Relaxed structures from a DFT study of the aqueous oxidation of the Si-H bond of Si(OSiH3)(SiH3)2-H (a cluster model of silicon's native oxide) by HO2⁻; 3 further explicit waters, multistep oxidation

They can include metastable forms and fragments. Learned potentials proposed many of the starting structures.

The reactants' complex (17 H, 6 O and 4 Si atoms, charge -1, singlet), relaxed in B3LYP-D4 in a continuum of water:
27
pbc="F F F"
Si 1.581 -2.572 0.852
O 1.355 -0.982 0.429
Si 1.993 0.063 -0.713
Si 2.36 2.15 0.299
Si 0.56 0.177 -2.575
H 3.3 -0.5 -1.159
O -0.888 0.109 1.788
O -1.776 0.142 0.624
O -1.828 -2.296 -0.369
O -1.95 2.684 0.005
O -4.173 -0.017 1.699
H 1.309 -3.449 -0.311
H 0.653 -2.872 1.962
H 2.985 -2.763 1.289
H 3.225 2.007 1.501
H 3.034 3.045 -0.679
H 1.074 2.771 0.705
H -0.577 1.101 -2.338
H 0.022 -1.178 -2.875
H 1.329 0.66 -3.753
H -0.061 -0.245 1.401
H -1.21 -2.319 -1.114
H -1.774 -1.357 -0.009
H -1.852 1.705 0.232
H -1.046 2.993 -0.153
H -4.398 0.886 1.965
H -3.25 0.057 1.298

The products' complex (17 H, 6 O and 4 Si atoms, charge -1, singlet), relaxed in B3LYP-D4 in a continuum of water:
27
pbc="F F F"
Si -0.563 0.459 2.799
O 0.583 -0.3 1.895
Si 0.868 -0.744 0.308
Si 3.197 -0.509 0.017
Si 0.191 -3.001 0.137
H -1.606 0.044 -0.691
O 0.037 0.17 -0.719
O -2.61 0.041 -0.683
O -2.593 2.809 -0.129
O 0.192 2.799 -0.531
O 0.348 -0.19 -3.345
H -0.547 1.92 2.547
H -0.258 0.207 4.227
H -1.915 -0.07 2.484
H 3.619 -0.969 -1.336
H 3.971 -1.303 1.013
H 3.619 0.915 0.156
H -1.262 -3.144 0.445
H 0.406 -3.53 -1.24
H 0.932 -3.896 1.072
H -2.719 1.849 -0.298
H -1.626 2.929 -0.263
H -0.285 -0.88 -3.589
H 0.18 1.798 -0.626
H 0.46 3.131 -1.4
H -2.848 -0.461 0.111
H 0.229 -0.076 -2.359

An intermediate (17 H, 6 O and 4 Si atoms, charge -1, singlet), relaxed in B3LYP-D4 in a continuum of water:
27
pbc="F F F"
Si 0.144 -2.84 1.254
O 0.112 -1.208 1.212
Si 0.686 0.131 0.096
Si -0.783 -0.528 -1.636
Si 2.895 -0.687 0.025
H 0.33 1.138 1.134
O 1.511 1.456 -2.231
O 1.172 1.713 -0.841
O -0.99 3.325 -0.798
O -2.171 -0.134 2.272
O -3.04 1.792 0.402
H -1.053 -3.338 1.98
H 0.141 -3.424 -0.115
H 1.355 -3.343 1.958
H -1.322 0.591 -2.458
H -1.957 -1.27 -1.09
H -0.124 -1.472 -2.587
H 3.77 0.005 -0.965
H 2.944 -2.143 -0.299
H 3.557 -0.539 1.355
H 2.481 1.37 -2.202
H -1.279 3.455 -1.714
H -0.178 2.754 -0.866
H -1.329 -0.536 1.945
H -1.931 0.299 3.105
H -2.662 1.149 1.04
H -2.277 2.283 0.023
